Relaxed surfaces of Y2TeS2 (P-3m1)

Miller indices refer to the conventional cell with roughly a = 4.4 Å, c = 7.5 Å. A slab's termination, or an adsorbate's site, needn't be the most stable one. Unless it was free, the lattice is the bulk crystal's, which may come from another functional.

A (0001) slab (4 S, 2 Te and 4 Y atoms), relaxed in r2SCAN+rVV10:
10
Lattice="4.4613 0 0 -2.2306 3.8636 0 0 0 28.5151" pbc="T T F"
S 0 2.576 7.514
Y 2.231 1.288 8.419
Te 0 0 10.439
Y 0 2.576 12.486
S 2.231 1.288 13.233
S 0 2.576 15.282
Y 2.231 1.288 16.029
Te 0 0 18.076
Y 0 2.576 20.096
S 2.231 1.288 21.001

A (01-11) slab (10 S, 5 Te and 10 Y atoms), relaxed in r2SCAN+rVV10:
25
Lattice="4.4613 0 0 -2.2306 8.5549 0 0 0 31.1636" pbc="T T F"
S 2.231 4.681 7.531
Y 0 5.881 8.477
Te 0 0.015 8.59
Y 2.231 2.344 9
S 0 3.554 9.818
S 0 6.611 11.048
Y 2.231 7.891 11.831
Te 2.231 1.733 12.156
Y 0 4.156 12.412
S 2.231 5.413 13.172
S 2.231 8.385 14.508
Y 2.231 1.055 15.358
Te 0 3.49 15.582
Y 2.231 5.924 15.805
S 0 7.149 16.655
S 2.231 1.566 17.992
Y 0 2.823 18.752
Te 2.231 5.247 19.007
Y 0 7.644 19.332
S 0 0.369 20.115
S 0 3.426 21.346
Y 2.231 4.635 22.164
Te 0 6.964 22.574
Y 0 1.099 22.686
S 2.231 2.298 23.633

A (01-12) slab (24 S, 12 Te and 24 Y atoms), relaxed in r2SCAN+rVV10:
60
Lattice="8.9225 0 0 0 10.8613 0 0 0 31.5908" pbc="T T F"
Te 0 10.124 7.602
S 0 6.221 7.755
S 4.461 6.898 7.855
Y 2.002 7.935 8.334
Y 6.921 7.935 8.334
Y 4.461 5.1 9.946
Y 0 4.829 10.017
Te 2.314 2.702 10.257
Te 6.608 2.702 10.257
S 2.15 6.353 10.422
S 6.772 6.353 10.422
S 2.414 9.71 10.391
S 6.509 9.71 10.391
Y 0 0.166 10.587
Y 4.461 0.428 11.079
Y 2.275 7.892 12.569
Y 6.647 7.892 12.569
S 0 9.246 12.74
S 0 1.604 13.029
S 4.461 9.363 13.026
Te 4.461 5.509 13.106
Te 0 5.49 13.202
S 4.461 1.794 13.346
Y 2.141 3.125 13.598
Y 6.781 3.125 13.598
Y 0 10.596 15.112
Y 4.461 10.691 15.32
S 2.171 1.2 15.605
S 6.751 1.2 15.605
Te 2.197 8.246 15.795
Te 6.726 8.246 15.795
S 2.171 4.43 15.986
S 6.751 4.43 15.986
Y 4.461 5.802 16.27
Y 0 5.896 16.479
Y 2.141 2.506 17.993
Y 6.781 2.506 17.993
S 4.461 3.837 18.245
Te 0 0.141 18.388
Te 4.461 0.122 18.485
S 0 4.027 18.562
S 4.461 7.129 18.564
S 0 7.246 18.85
Y 2.275 8.6 19.021
Y 6.647 8.6 19.021
Y 4.461 5.203 20.512
Y 0 5.464 21.004
S 2.414 6.782 21.2
S 6.509 6.782 21.2
S 2.15 10.14 21.168
S 6.772 10.14 21.168
Te 2.314 2.929 21.334
Te 6.608 2.929 21.334
Y 4.461 0.53 21.645
Y 0 0.802 21.574
Y 2.002 8.557 23.256
Y 6.921 8.557 23.256
S 4.461 9.594 23.735
S 0 10.272 23.836
Te 0 6.368 23.988

A (01-13) slab (12 S, 6 Te and 12 Y atoms), relaxed in r2SCAN+rVV10 with the first 14 atoms held:
30
Lattice="4.4613 0 0 -2.2306 13.8782 0 0 0 27.9234" pbc="T T F"
S 0 13.419 11.689
Y 0 1.027 11.774
Y 2.231 8.654 11.9
S 0 10.14 11.985
Te 0 6.454 12.899
S 0 2.767 13.814
Y 2.231 4.253 13.899
Y 0 11.88 14.025
S 2.231 13.367 14.11
Te 2.231 9.68 15.024
S 2.231 5.994 15.939
Y 0 7.48 16.024
Y 0 1.229 16.15
S 2.231 2.715 16.235
S 0 3.9 7.696
Y 2.231 2.429 8.146
Te 0 0.228 8.609
S 2.231 10.293 9.487
Y 0 11.638 9.726
S 2.231 6.898 9.759
Y 0 5.486 9.885
Te 2.231 3.303 10.927
Te 0 12.83 16.996
Y 2.231 10.647 18.038
Y 2.231 4.496 18.197
S 0 9.236 18.165
S 0 5.84 18.437
Te 0 2.027 19.314
Y 0 13.705 19.777
S 2.231 12.234 20.227
